Relaxed structures: MgAu2Al

In MgAu2Al, every Mg atom was replaced by Ca, Zn or Ag. Each began in the structure of MgAu2Al, and the atoms and the lattice relaxed within its symmetry.

MgAu2Al (P63/mmc), relaxed in PBEsol (our DFT code):
{"group": "P6_3/mmc", "cell": {"a": 4.358, "c": 8.589}, "sites": [["Al", "2a", 0, 0, 0], ["Au", "4f", "1/3", "2/3", 0.5868], ["Mg", "2c", "1/3", "2/3", 0.25]]}

MgAu2Al (P63/mmc), relaxed in SOGGA (VASP):
{"group": "P6_3/mmc", "cell": {"a": 4.348, "c": 8.533}, "sites": [["Al", "2a", 0, 0, 0], ["Au", "4f", "1/3", "2/3", 0.5865], ["Mg", "2c", "1/3", "2/3", 0.25]]}

MgAu2Al (P63/mmc), relaxed in LDA (VASP):
{"group": "P6_3/mmc", "cell": {"a": 4.325, "c": 8.521}, "sites": [["Al", "2a", 0, 0, 0], ["Au", "4f", "1/3", "2/3", 0.587], ["Mg", "2c", "1/3", "2/3", 0.25]]}

MgAu2Al (P63/mmc), relaxed in r2SCAN+SOC (our DFT code):
{"group": "P6_3/mmc", "cell": {"a": 4.357, "c": 8.612}, "sites": [["Al", "2a", 0, 0, 0], ["Au", "4f", "1/3", "2/3", 0.5867], ["Mg", "2c", "1/3", "2/3", 0.25]]}

MgAu2Al (P63/mmc), relaxed in HSE06 (our DFT code):
{"group": "P6_3/mmc", "cell": {"a": 4.387, "c": 8.618}, "sites": [["Al", "2a", 0, 0, 0], ["Au", "4f", "1/3", "2/3", 0.5857], ["Mg", "2c", "1/3", "2/3", 0.25]]}

MgAu2Al (P63/mmc), relaxed in HISS+SOC (our DFT code):
{"group": "P6_3/mmc", "cell": {"a": 4.368, "c": 8.575}, "sites": [["Al", "2a", 0, 0, 0], ["Au", "4f", "1/3", "2/3", 0.5854], ["Mg", "2c", "1/3", "2/3", 0.25]]}

MgAu2Al (P63/mmc), relaxed in BLYP (SIESTA):
{"group": "P6_3/mmc", "cell": {"a": 4.46, "c": 8.934}, "sites": [["Al", "2a", 0, 0, 0], ["Au", "4f", "1/3", "2/3", 0.5893], ["Mg", "2c", "1/3", "2/3", 0.25]]}

CaAu2Al (P63/mmc), relaxed in SOGGA (VASP):
{"group": "P6_3/mmc", "cell": {"a": 4.446, "c": 9.325}, "sites": [["Al", "2a", 0, 0, 0], ["Au", "4f", "1/3", "2/3", 0.5752], ["Ca", "2c", "1/3", "2/3", 0.25]]}

CaAu2Al (P63/mmc), relaxed in LDA (VASP):
{"group": "P6_3/mmc", "cell": {"a": 4.426, "c": 9.173}, "sites": [["Al", "2a", 0, 0, 0], ["Au", "4f", "1/3", "2/3", 0.5784], ["Ca", "2c", "1/3", "2/3", 0.25]]}

CaAu2Al (P63/mmc), relaxed in r2SCAN+SOC (our DFT code):
{"group": "P6_3/mmc", "cell": {"a": 4.448, "c": 9.655}, "sites": [["Al", "2a", 0, 0, 0], ["Au", "4f", "1/3", "2/3", 0.5709], ["Ca", "2c", "1/3", "2/3", 0.25]]}

CaAu2Al (P63/mmc), relaxed in HSE06 (our DFT code):
{"group": "P6_3/mmc", "cell": {"a": 4.487, "c": 9.645}, "sites": [["Al", "2a", 0, 0, 0], ["Au", "4f", "1/3", "2/3", 0.5704], ["Ca", "2c", "1/3", "2/3", 0.25]]}

CaAu2Al (P63/mmc), relaxed in HISS+SOC (our DFT code):
{"group": "P6_3/mmc", "cell": {"a": 4.454, "c": 9.845}, "sites": [["Al", "2a", 0, 0, 0], ["Au", "4f", "1/3", "2/3", 0.5642], ["Ca", "2c", "1/3", "2/3", 0.25]]}

CaAu2Al (P63/mmc), relaxed in BLYP (SIESTA):
{"group": "P6_3/mmc", "cell": {"a": 4.563, "c": 9.87}, "sites": [["Al", "2a", 0, 0, 0], ["Au", "4f", "1/3", "2/3", 0.5769], ["Ca", "2c", "1/3", "2/3", 0.25]]}

ZnAu2Al (P63/mmc), unstable to distortion according to a learned potential, relaxed in PBEsol (our DFT code):
{"group": "P6_3/mmc", "cell": {"a": 4.316, "c": 8.353}, "sites": [["Al", "2a", 0, 0, 0], ["Au", "4f", "1/3", "2/3", 0.5878], ["Zn", "2c", "1/3", "2/3", 0.25]]}

ZnAu2Al (P63/mmc), unstable to distortion according to a learned potential, relaxed in SOGGA (VASP):
{"group": "P6_3/mmc", "cell": {"a": 4.308, "c": 8.276}, "sites": [["Al", "2a", 0, 0, 0], ["Au", "4f", "1/3", "2/3", 0.5872], ["Zn", "2c", "1/3", "2/3", 0.25]]}

ZnAu2Al (P63/mmc), unstable to distortion according to a learned potential, relaxed in LDA (VASP):
{"group": "P6_3/mmc", "cell": {"a": 4.282, "c": 8.302}, "sites": [["Al", "2a", 0, 0, 0], ["Au", "4f", "1/3", "2/3", 0.588], ["Zn", "2c", "1/3", "2/3", 0.25]]}

ZnAu2Al (P63/mmc), unstable to distortion according to a learned potential, relaxed in r2SCAN+SOC (our DFT code):
{"group": "P6_3/mmc", "cell": {"a": 4.316, "c": 8.409}, "sites": [["Al", "2a", 0, 0, 0], ["Au", "4f", "1/3", "2/3", 0.5881], ["Zn", "2c", "1/3", "2/3", 0.25]]}

ZnAu2Al (P63/mmc), unstable to distortion according to a learned potential, relaxed in HSE06 (our DFT code):
{"group": "P6_3/mmc", "cell": {"a": 4.348, "c": 8.417}, "sites": [["Al", "2a", 0, 0, 0], ["Au", "4f", "1/3", "2/3", 0.5868], ["Zn", "2c", "1/3", "2/3", 0.25]]}

ZnAu2Al (P63/mmc), unstable to distortion according to a learned potential, relaxed in HISS+SOC (our DFT code):
{"group": "P6_3/mmc", "cell": {"a": 4.333, "c": 8.33}, "sites": [["Al", "2a", 0, 0, 0], ["Au", "4f", "1/3", "2/3", 0.5861], ["Zn", "2c", "1/3", "2/3", 0.25]]}

AgAu2Al (P63/mmc), relaxed in PBEsol (our DFT code):
{"group": "P6_3/mmc", "cell": {"a": 4.333, "c": 8.594}, "sites": [["Ag", "2c", "1/3", "2/3", 0.25], ["Al", "2a", 0, 0, 0], ["Au", "4f", "1/3", "2/3", 0.588]]}

AgAu2Al (P63/mmc), relaxed in SOGGA (VASP):
{"group": "P6_3/mmc", "cell": {"a": 4.322, "c": 8.523}, "sites": [["Ag", "2c", "1/3", "2/3", 0.25], ["Al", "2a", 0, 0, 0], ["Au", "4f", "1/3", "2/3", 0.5878]]}

AgAu2Al (P63/mmc), relaxed in LDA (VASP):
{"group": "P6_3/mmc", "cell": {"a": 4.3, "c": 8.528}, "sites": [["Ag", "2c", "1/3", "2/3", 0.25], ["Al", "2a", 0, 0, 0], ["Au", "4f", "1/3", "2/3", 0.5882]]}

AgAu2Al (P63/mmc), relaxed in r2SCAN+SOC (our DFT code):
{"group": "P6_3/mmc", "cell": {"a": 4.341, "c": 8.703}, "sites": [["Ag", "2c", "1/3", "2/3", 0.25], ["Al", "2a", 0, 0, 0], ["Au", "4f", "1/3", "2/3", 0.588]]}

AgAu2Al (P63/mmc), relaxed in HSE06 (our DFT code):
{"group": "P6_3/mmc", "cell": {"a": 4.388, "c": 8.603}, "sites": [["Ag", "2c", "1/3", "2/3", 0.25], ["Al", "2a", 0, 0, 0], ["Au", "4f", "1/3", "2/3", 0.5866]]}

AgAu2Al (P63/mmc), relaxed in HISS+SOC (our DFT code):
{"group": "P6_3/mmc", "cell": {"a": 4.373, "c": 8.558}, "sites": [["Ag", "2c", "1/3", "2/3", 0.25], ["Al", "2a", 0, 0, 0], ["Au", "4f", "1/3", "2/3", 0.5857]]}

ZnAu2Al (P63/mmc), held on the lattice of MgAu2Al, relaxed in r2SCAN (our DFT code):
{"group": "P6_3/mmc", "cell": {"a": 4.366, "c": 8.652}, "sites": [["Al", "2a", 0, 0, 0], ["Au", "4f", "1/3", "2/3", 0.5897], ["Zn", "2c", "1/3", "2/3", 0.25]]}

ZnAu2Al (P63/mmc), held on the lattice of MgAu2Al, relaxed in PBEsol (our DFT code):
{"group": "P6_3/mmc", "cell": {"a": 4.358, "c": 8.59}, "sites": [["Al", "2a", 0, 0, 0], ["Au", "4f", "1/3", "2/3", 0.5895], ["Zn", "2c", "1/3", "2/3", 0.25]]}

ZnAu2Al (P63/mmc), held on the lattice of MgAu2Al, relaxed in SOGGA (VASP):
{"group": "P6_3/mmc", "cell": {"a": 4.348, "c": 8.533}, "sites": [["Al", "2a", 0, 0, 0], ["Au", "4f", "1/3", "2/3", 0.5888], ["Zn", "2c", "1/3", "2/3", 0.25]]}

ZnAu2Al (P63/mmc), held on the lattice of MgAu2Al, relaxed in LDA (VASP):
{"group": "P6_3/mmc", "cell": {"a": 4.325, "c": 8.52}, "sites": [["Al", "2a", 0, 0, 0], ["Au", "4f", "1/3", "2/3", 0.5895], ["Zn", "2c", "1/3", "2/3", 0.25]]}

ZnAu2Al (P63/mmc), held on the lattice of MgAu2Al, relaxed in r2SCAN+SOC (our DFT code):
{"group": "P6_3/mmc", "cell": {"a": 4.357, "c": 8.613}, "sites": [["Al", "2a", 0, 0, 0], ["Au", "4f", "1/3", "2/3", 0.5892], ["Zn", "2c", "1/3", "2/3", 0.25]]}

ZnAu2Al (P63/mmc), held on the lattice of MgAu2Al, relaxed in HSE06 (our DFT code):
{"group": "P6_3/mmc", "cell": {"a": 4.387, "c": 8.619}, "sites": [["Al", "2a", 0, 0, 0], ["Au", "4f", "1/3", "2/3", 0.5876], ["Zn", "2c", "1/3", "2/3", 0.25]]}

ZnAu2Al (P63/mmc), held on the lattice of MgAu2Al, relaxed in HISS+SOC (our DFT code):
{"group": "P6_3/mmc", "cell": {"a": 4.367, "c": 8.577}, "sites": [["Al", "2a", 0, 0, 0], ["Au", "4f", "1/3", "2/3", 0.5871], ["Zn", "2c", "1/3", "2/3", 0.25]]}
